Relaxed structures: Pmmn CuTe(001) on Cmce Ga(111)

4 cells of CuTe(001) on 2 of Ga(111), with [100] along [10-1]; the film is strained by +2.9% and −1.0% in the plane and −1.3% along its normal. The learned potential PET-MAD placed the film on the substrate, for up to three pairs of terminations. DFT then relaxed up to 6 Å on each side of the interface, with the rest of the substrate held and the rest of the film rigid, and the same atoms of each slab alone.

The interface (16 Cu, 32 Ga and 16 Te atoms), relaxed in r2SCAN+rVV10:
64
Lattice="2.2695 5.9058 0 -8.7833 0 0 0 0 36" pbc="T T F"
Ga -4.397 4.574 6.559
Ga -0.005 4.574 6.559
Ga -5.362 2.124 6.778
Ga -0.971 2.124 6.778
Ga -7.592 0.963 6.926
Ga -3.2 0.963 6.926
Ga -6.643 4.241 7.684
Ga -2.251 4.241 7.684
Ga -6.482 2.044 9.246
Ga -2.09 2.044 9.246
Ga -5.327 5.59 9.514
Ga -0.935 5.59 9.514
Ga -3.29 4.309 10.121
Ga 1.102 4.309 10.121
Ga -4.386 1.872 10.56
Ga 0.005 1.872 10.56
Ga -6.309 5.497 12.065
Ga -1.914 5.497 12.063
Ga -7.46 3.118 12.633
Ga -3.053 3.13 12.618
Ga -5.376 1.846 13.007
Ga -0.996 1.83 13.034
Ga 0.148 5.338 13.421
Ga -4.229 5.396 13.405
Ga -4.251 3.189 15.036
Ga 0.131 3.127 15.11
Ga -1.084 0.661 15.579
Ga -5.445 0.771 15.609
Ga -5.419 5.445 15.783
Ga -1.107 5.366 15.857
Ga -2.162 2.858 16.257
Ga -6.494 3.017 16.276
Te -7.592 0.706 18.775
Te -1.417 5.235 18.812
Te -2.603 2.241 18.909
Te -6.424 3.678 18.931
Cu -5.64 0.039 20.4
Cu -0.718 1.474 20.461
Cu -4.522 2.954 20.49
Cu 0.443 4.44 20.465
Cu -7.056 2.081 21.049
Cu -1.999 3.788 21.035
Cu -5.766 5.379 21.098
Cu -3.232 0.589 21.151
Te -5.093 1.527 22.633
Te -0.124 2.958 22.609
Te -3.925 4.42 22.606
Te 1.03 5.894 22.638
Te -7.55 0.755 25.779
Te -2.591 2.231 25.779
Te -6.415 3.708 25.779
Te -1.456 5.184 25.779
Cu -5.628 0.028 27.384
Cu -0.668 1.504 27.384
Cu -4.493 2.981 27.384
Cu 0.466 4.457 27.384
Cu -3.154 0.759 27.96
Cu -6.979 2.235 27.96
Cu -2.02 3.712 27.96
Cu -5.844 5.188 27.96
Te -1.25 0.015 29.573
Te -5.075 1.491 29.573
Te -0.116 2.968 29.573
Te -3.94 4.444 29.573

The strained slab of Pmmn CuTe(001) alone (16 Cu and 16 Te atoms), relaxed in r2SCAN+rVV10:
32
Lattice="2.2695 5.9058 0 -8.7833 0 0 0 0 24" pbc="T T F"
Te -7.543 0.743 6.656
Te -2.584 2.219 6.656
Te -6.408 3.696 6.656
Te -1.449 5.172 6.656
Cu -5.631 0.004 8.258
Cu -0.672 1.481 8.258
Cu -4.496 2.957 8.258
Cu 0.463 4.434 8.258
Cu -3.151 0.743 8.828
Cu -6.975 2.219 8.828
Cu -2.016 3.696 8.828
Cu -5.841 5.172 8.828
Te -1.239 0.004 10.42
Te -5.063 1.481 10.42
Te -0.104 2.957 10.42
Te -3.929 4.434 10.42
Te -7.545 0.74 13.514
Te -2.586 2.216 13.514
Te -6.41 3.692 13.514
Te -1.451 5.169 13.514
Cu -5.622 0.013 15.119
Cu -0.663 1.489 15.119
Cu -4.487 2.965 15.119
Cu 0.472 4.442 15.119
Cu -3.149 0.744 15.695
Cu -6.973 2.22 15.695
Cu -2.014 3.696 15.695
Cu -5.839 5.173 15.695
Te -1.245 0 17.308
Te -5.069 1.476 17.308
Te -0.11 2.953 17.308
Te -3.934 4.429 17.308
